Relaxed structures: NaCuCdS2

Hydrostatic pressure was applied to NaCuCdS2. The atoms and the lattice relaxed at each pressure.

NaCuCdS2 (P3m1), relaxed in HSE06:
{"group": "P3m1", "cell": {"a": 3.994, "c": 7.372}, "sites": [["Cd", "1c", "2/3", "1/3", 0.609], ["Cu", "1b", "1/3", "2/3", 0.2818], ["Na", "1a", 0, 0, 0.0028], ["S", "1b", "1/3", "2/3", 0.7607], ["S", "1c", "2/3", "1/3", 0.2642]]}

NaCuCdS2 (P3m1), relaxed in PBEsol:
{"group": "P3m1", "cell": {"a": 3.92, "c": 7.373}, "sites": [["Cd", "1c", "2/3", "1/3", 0.6061], ["Cu", "1b", "1/3", "2/3", 0.2844], ["Na", "1a", 0, 0, 0.0014], ["S", "1b", "1/3", "2/3", 0.762], ["S", "1c", "2/3", "1/3", 0.2645]]}

NaCuCdS2 (P3m1), relaxed in r2SCAN+rVV10:
{"group": "P3m1", "cell": {"a": 3.94, "c": 7.313}, "sites": [["Cd", "1c", "2/3", "1/3", 0.6068], ["Cu", "1b", "1/3", "2/3", 0.2834], ["Na", "1a", 0, 0, 0.0023], ["S", "1b", "1/3", "2/3", 0.7654], ["S", "1c", "2/3", "1/3", 0.2606]]}

NaCuCdS2 (P3m1), at 1.5 GPa, relaxed in HSE06:
{"group": "P3m1", "cell": {"a": 3.967, "c": 7.245}, "sites": [["Cd", "1c", "2/3", "1/3", 0.6092], ["Cu", "1b", "1/3", "2/3", 0.2816], ["Na", "1a", 0, 0, 0.003], ["S", "1b", "1/3", "2/3", 0.7638], ["S", "1c", "2/3", "1/3", 0.2608]]}

NaCuCdS2 (P3m1), at 1.5 GPa, relaxed in PBEsol:
{"group": "P3m1", "cell": {"a": 3.896, "c": 7.247}, "sites": [["Cd", "1c", "2/3", "1/3", 0.6061], ["Cu", "1b", "1/3", "2/3", 0.2849], ["Na", "1a", 0, 0, 0.0016], ["S", "1b", "1/3", "2/3", 0.765], ["S", "1c", "2/3", "1/3", 0.2608]]}

NaCuCdS2 (P3m1), at 1.5 GPa, relaxed in r2SCAN:
{"group": "P3m1", "cell": {"a": 3.931, "c": 7.268}, "sites": [["Cd", "1c", "2/3", "1/3", 0.6072], ["Cu", "1b", "1/3", "2/3", 0.2825], ["Na", "1a", 0, 0, 0.0024], ["S", "1b", "1/3", "2/3", 0.7666], ["S", "1c", "2/3", "1/3", 0.2598]]}

NaCuCdS2 (P3m1), at 1.5 GPa, relaxed in r2SCAN+rVV10:
{"group": "P3m1", "cell": {"a": 3.916, "c": 7.201}, "sites": [["Cd", "1c", "2/3", "1/3", 0.6068], ["Cu", "1b", "1/3", "2/3", 0.2837], ["Na", "1a", 0, 0, 0.0025], ["S", "1b", "1/3", "2/3", 0.7681], ["S", "1c", "2/3", "1/3", 0.2575]]}

NaCuCdS2 (P3m1), at 3 GPa, relaxed in HSE06:
{"group": "P3m1", "cell": {"a": 3.943, "c": 7.136}, "sites": [["Cd", "1c", "2/3", "1/3", 0.6093], ["Cu", "1b", "1/3", "2/3", 0.282], ["Na", "1a", 0, 0, 0.0031], ["S", "1b", "1/3", "2/3", 0.7664], ["S", "1c", "2/3", "1/3", 0.2577]]}

NaCuCdS2 (P3m1), at 3 GPa, relaxed in PBEsol:
{"group": "P3m1", "cell": {"a": 3.874, "c": 7.137}, "sites": [["Cd", "1c", "2/3", "1/3", 0.606], ["Cu", "1b", "1/3", "2/3", 0.2859], ["Na", "1a", 0, 0, 0.0018], ["S", "1b", "1/3", "2/3", 0.7674], ["S", "1c", "2/3", "1/3", 0.2574]]}

NaCuCdS2 (P3m1), at 3 GPa, relaxed in r2SCAN:
{"group": "P3m1", "cell": {"a": 3.908, "c": 7.166}, "sites": [["Cd", "1c", "2/3", "1/3", 0.6072], ["Cu", "1b", "1/3", "2/3", 0.283], ["Na", "1a", 0, 0, 0.0025], ["S", "1b", "1/3", "2/3", 0.7689], ["S", "1c", "2/3", "1/3", 0.2568]]}

NaCuCdS2 (P3m1), at 3 GPa, relaxed in r2SCAN+rVV10:
{"group": "P3m1", "cell": {"a": 3.894, "c": 7.103}, "sites": [["Cd", "1c", "2/3", "1/3", 0.6067], ["Cu", "1b", "1/3", "2/3", 0.2845], ["Na", "1a", 0, 0, 0.0026], ["S", "1b", "1/3", "2/3", 0.7702], ["S", "1c", "2/3", "1/3", 0.2545]]}

NaCuCdS2 (P3m1), at 4.5 GPa, relaxed in HSE06:
{"group": "P3m1", "cell": {"a": 3.922, "c": 7.038}, "sites": [["Cd", "1c", "2/3", "1/3", 0.6093], ["Cu", "1b", "1/3", "2/3", 0.2828], ["Na", "1a", 0, 0, 0.0032], ["S", "1b", "1/3", "2/3", 0.7685], ["S", "1c", "2/3", "1/3", 0.2547]]}

NaCuCdS2 (P3m1), at 4.5 GPa, relaxed in PBEsol:
{"group": "P3m1", "cell": {"a": 3.855, "c": 7.039}, "sites": [["Cd", "1c", "2/3", "1/3", 0.6058], ["Cu", "1b", "1/3", "2/3", 0.2873], ["Na", "1a", 0, 0, 0.002], ["S", "1b", "1/3", "2/3", 0.7694], ["S", "1c", "2/3", "1/3", 0.2541]]}

NaCuCdS2 (P3m1), at 4.5 GPa, relaxed in r2SCAN:
{"group": "P3m1", "cell": {"a": 3.888, "c": 7.075}, "sites": [["Cd", "1c", "2/3", "1/3", 0.6071], ["Cu", "1b", "1/3", "2/3", 0.2838], ["Na", "1a", 0, 0, 0.0027], ["S", "1b", "1/3", "2/3", 0.7709], ["S", "1c", "2/3", "1/3", 0.2541]]}

NaCuCdS2 (P3m1), at 4.5 GPa, relaxed in r2SCAN+rVV10:
{"group": "P3m1", "cell": {"a": 3.875, "c": 7.016}, "sites": [["Cd", "1c", "2/3", "1/3", 0.6065], ["Cu", "1b", "1/3", "2/3", 0.2857], ["Na", "1a", 0, 0, 0.0027], ["S", "1b", "1/3", "2/3", 0.772], ["S", "1c", "2/3", "1/3", 0.2517]]}

NaCuCdS2 (P3m1), at 6 GPa, relaxed in HSE06:
{"group": "P3m1", "cell": {"a": 3.902, "c": 6.951}, "sites": [["Cd", "1c", "2/3", "1/3", 0.6092], ["Cu", "1b", "1/3", "2/3", 0.284], ["Na", "1a", 0, 0, 0.0032], ["S", "1b", "1/3", "2/3", 0.7702], ["S", "1c", "2/3", "1/3", 0.2519]]}

NaCuCdS2 (P3m1), at 6 GPa, relaxed in PBEsol:
{"group": "P3m1", "cell": {"a": 3.837, "c": 6.952}, "sites": [["Cd", "1c", "2/3", "1/3", 0.6054], ["Cu", "1b", "1/3", "2/3", 0.2891], ["Na", "1a", 0, 0, 0.002], ["S", "1b", "1/3", "2/3", 0.7711], ["S", "1c", "2/3", "1/3", 0.2509]]}

NaCuCdS2 (P3m1), at 6 GPa, relaxed in r2SCAN:
{"group": "P3m1", "cell": {"a": 3.869, "c": 6.993}, "sites": [["Cd", "1c", "2/3", "1/3", 0.6068], ["Cu", "1b", "1/3", "2/3", 0.285], ["Na", "1a", 0, 0, 0.0027], ["S", "1b", "1/3", "2/3", 0.7725], ["S", "1c", "2/3", "1/3", 0.2514]]}

NaCuCdS2 (P3m1), at 6 GPa, relaxed in r2SCAN+rVV10:
{"group": "P3m1", "cell": {"a": 3.856, "c": 6.938}, "sites": [["Cd", "1c", "2/3", "1/3", 0.6062], ["Cu", "1b", "1/3", "2/3", 0.2871], ["Na", "1a", 0, 0, 0.0027], ["S", "1b", "1/3", "2/3", 0.7734], ["S", "1c", "2/3", "1/3", 0.2491]]}
